Relaxed structures: P-3m1 HfSe2(0001) on P42/mnm SnO2(100)

5 cells of HfSe2(0001) on 4 of SnO2(100), with [1-100] along [001]; the film is strained by +1.2% and −1.4% in the plane and +0.5% along its normal. The learned potential PET-MAD placed the film on the substrate, for up to three pairs of terminations. DFT then relaxed up to 6 Å on each side of the interface, with the rest of the substrate held and the rest of the film rigid, and the same atoms of each slab alone.

The interface (20 Hf, 64 O, 40 Se and 32 Sn atoms), relaxed in r2SCAN+rVV10:
156
Lattice="-6.4097 0 0 -3.2048 -9.5039 0 0 0 57.6" pbc="T T F"
O -6.411 -7.779 7.226
O -3.206 -7.779 7.226
O -6.411 -3.027 7.226
O -3.206 -3.027 7.226
Sn -8.013 -7.183 8.26
Sn -4.808 -7.183 8.26
Sn -4.808 -2.431 8.26
Sn -1.603 -2.431 8.26
O -6.41 -6.079 9.12
O -3.205 -6.079 9.12
O -6.41 -1.327 9.12
O -3.205 -1.327 9.12
O -8.013 -8.531 9.777
O -4.809 -8.531 9.777
O -4.809 -3.779 9.777
O -1.604 -3.779 9.777
Sn -6.411 -9.499 10.662
Sn -3.206 -9.499 10.662
Sn -6.411 -4.747 10.662
Sn -3.206 -4.747 10.662
O -8.013 -5.681 11.57
O -4.809 -5.681 11.57
O -4.809 -0.93 11.57
O -1.604 -0.93 11.57
O -6.41 -8.053 12.121
O -3.205 -8.053 12.121
O -6.41 -3.301 12.121
O -3.205 -3.301 12.121
Sn -8.012 -7.128 13.034
Sn -4.807 -7.128 13.034
Sn -4.807 -2.376 13.034
Sn -1.602 -2.376 13.034
O -6.41 -6.204 13.958
O -3.205 -6.204 13.958
O -6.41 -1.452 13.958
O -3.205 -1.452 13.958
O -8.012 -8.58 14.486
O -4.807 -8.58 14.486
O -4.807 -3.828 14.486
O -1.602 -3.828 14.486
Sn -6.41 -4.752 15.41
Sn -3.205 -4.752 15.41
Sn -3.205 0 15.41
Sn 0 0 15.41
O -8.012 -5.676 16.334
O -4.807 -5.676 16.334
O -4.807 -0.923 16.334
O -1.602 -0.923 16.334
O -6.41 -8.052 16.863
O -3.205 -8.052 16.863
O -6.41 -3.3 16.863
O -3.205 -3.3 16.863
Sn -8.012 -7.128 17.786
Sn -4.807 -7.128 17.786
Sn -4.807 -2.376 17.786
Sn -1.602 -2.376 17.786
O -6.41 -6.204 18.71
O -3.205 -6.204 18.71
O -6.41 -1.452 18.71
O -3.205 -1.452 18.71
O -8.012 -8.58 19.239
O -4.807 -8.58 19.239
O -4.807 -3.828 19.239
O -1.602 -3.828 19.239
Sn -6.41 -4.752 20.162
Sn -3.205 -4.752 20.162
Sn -3.205 0 20.162
Sn 0 0 20.162
O -8.012 -5.683 21.071
O -4.807 -5.683 21.071
O -4.808 -0.931 21.071
O -1.602 -0.93 21.071
O -6.41 -8.066 21.632
O -3.205 -8.064 21.631
O -6.41 -3.313 21.631
O -3.205 -3.312 21.63
Sn -8.012 -7.122 22.533
Sn -4.808 -7.123 22.532
Sn -4.808 -2.37 22.532
Sn -1.602 -2.37 22.533
O -6.41 -6.144 23.407
O -3.206 -6.147 23.411
O -6.41 -1.393 23.412
O -3.205 -1.394 23.406
O -8.012 -8.443 24.089
O -4.809 -8.443 24.088
O -4.806 -3.692 24.086
O -1.606 -3.69 24.089
Sn -6.411 -4.806 24.925
Sn -3.207 -4.812 24.931
Sn -6.411 -0.056 24.935
Sn -3.206 -0.059 24.922
O -8.009 -5.452 25.939
O -4.814 -5.444 25.946
O -4.806 -0.699 25.942
O -1.607 -0.697 25.942
Se -6.392 -2.919 28.545
Se -3.191 -8.61 28.554
Se -6.398 -6.723 28.564
Se -3.199 -4.806 28.596
Se -3.203 -1.022 28.598
Hf -7.446 -8.616 30.131
Hf -4.25 -6.714 30.126
Hf -7.446 -4.819 30.124
Hf -4.248 -2.91 30.145
Hf -1.042 -1.018 30.114
Se -5.296 -8.618 31.682
Se -8.51 -6.717 31.684
Se -5.309 -4.817 31.693
Se -2.087 -2.914 31.685
Se -5.317 -1.008 31.691
Se -3.144 -8.617 34.777
Se -6.349 -6.716 34.777
Se -3.144 -4.815 34.777
Se -6.349 -2.915 34.777
Se -3.144 -1.014 34.777
Hf -7.404 -8.616 36.336
Hf -4.199 -6.715 36.336
Hf -7.404 -4.814 36.336
Hf -4.199 -2.913 36.336
Hf -0.995 -1.013 36.336
Se -5.257 -8.615 37.894
Se -8.462 -6.714 37.894
Se -5.257 -4.814 37.894
Se -2.052 -2.913 37.894
Se -5.257 -1.012 37.894
Se -3.144 -8.617 40.995
Se -6.349 -6.716 40.995
Se -3.144 -4.815 40.995
Se -6.349 -2.915 40.995
Se -3.144 -1.014 40.995
Hf -7.404 -8.616 42.554
Hf -4.199 -6.715 42.554
Hf -7.404 -4.814 42.554
Hf -4.199 -2.913 42.554
Hf -0.995 -1.013 42.554
Se -5.257 -8.615 44.113
Se -8.462 -6.714 44.113
Se -5.257 -4.814 44.113
Se -2.052 -2.913 44.113
Se -5.257 -1.012 44.113
Se -3.118 -8.607 47.234
Se -6.323 -6.707 47.234
Se -3.118 -4.806 47.234
Se -6.323 -2.905 47.234
Se -3.118 -1.004 47.234
Hf -7.379 -8.614 48.786
Hf -4.174 -6.713 48.786
Hf -7.379 -4.813 48.786
Hf -4.174 -2.912 48.786
Hf -0.97 -1.011 48.786
Se -5.223 -8.608 50.34
Se -8.428 -6.707 50.34
Se -5.223 -4.806 50.34
Se -2.019 -2.905 50.34
Se -5.223 -1.005 50.34

The strained slab of P-3m1 HfSe2(0001) alone (20 Hf and 40 Se atoms), relaxed in r2SCAN+rVV10:
60
Lattice="-6.4097 0 0 -3.2048 -9.5039 0 0 0 35.84" pbc="T T F"
Se -3.204 -8.625 7.034
Se -6.41 -6.724 7.034
Se -3.205 -4.823 7.034
Se -6.409 -2.922 7.035
Se -3.204 -1.021 7.034
Hf -7.457 -8.626 8.59
Hf -4.251 -6.725 8.59
Hf -7.455 -4.824 8.589
Hf -4.25 -2.924 8.589
Hf -1.046 -1.022 8.59
Se -5.31 -8.625 10.143
Se -8.514 -6.723 10.142
Se -5.312 -4.822 10.142
Se -2.105 -2.921 10.142
Se -5.31 -1.021 10.143
Se -3.159 -8.625 13.243
Se -6.364 -6.724 13.243
Se -3.159 -4.824 13.243
Se -6.364 -2.923 13.243
Se -3.159 -1.022 13.243
Hf -7.42 -8.624 14.802
Hf -4.215 -6.723 14.802
Hf -7.42 -4.822 14.802
Hf -4.215 -2.922 14.802
Hf -1.01 -1.021 14.802
Se -5.272 -8.623 16.36
Se -8.477 -6.723 16.36
Se -5.272 -4.822 16.36
Se -2.067 -2.921 16.36
Se -5.272 -1.02 16.36
Se -3.159 -8.625 19.461
Se -6.364 -6.724 19.461
Se -3.159 -4.824 19.461
Se -6.364 -2.923 19.461
Se -3.159 -1.022 19.461
Hf -7.42 -8.624 21.02
Hf -4.215 -6.723 21.02
Hf -7.42 -4.822 21.02
Hf -4.215 -2.922 21.02
Hf -1.01 -1.021 21.02
Se -5.272 -8.623 22.579
Se -8.477 -6.723 22.579
Se -5.272 -4.822 22.579
Se -2.067 -2.921 22.579
Se -5.272 -1.02 22.579
Se -3.134 -8.616 25.7
Se -6.339 -6.715 25.7
Se -3.134 -4.814 25.7
Se -6.338 -2.913 25.7
Se -3.134 -1.012 25.7
Hf -7.394 -8.623 27.252
Hf -4.19 -6.722 27.252
Hf -7.394 -4.821 27.252
Hf -4.19 -2.92 27.252
Hf -0.985 -1.02 27.252
Se -5.239 -8.616 28.806
Se -8.444 -6.715 28.806
Se -5.239 -4.814 28.806
Se -2.034 -2.914 28.806
Se -5.239 -1.013 28.806
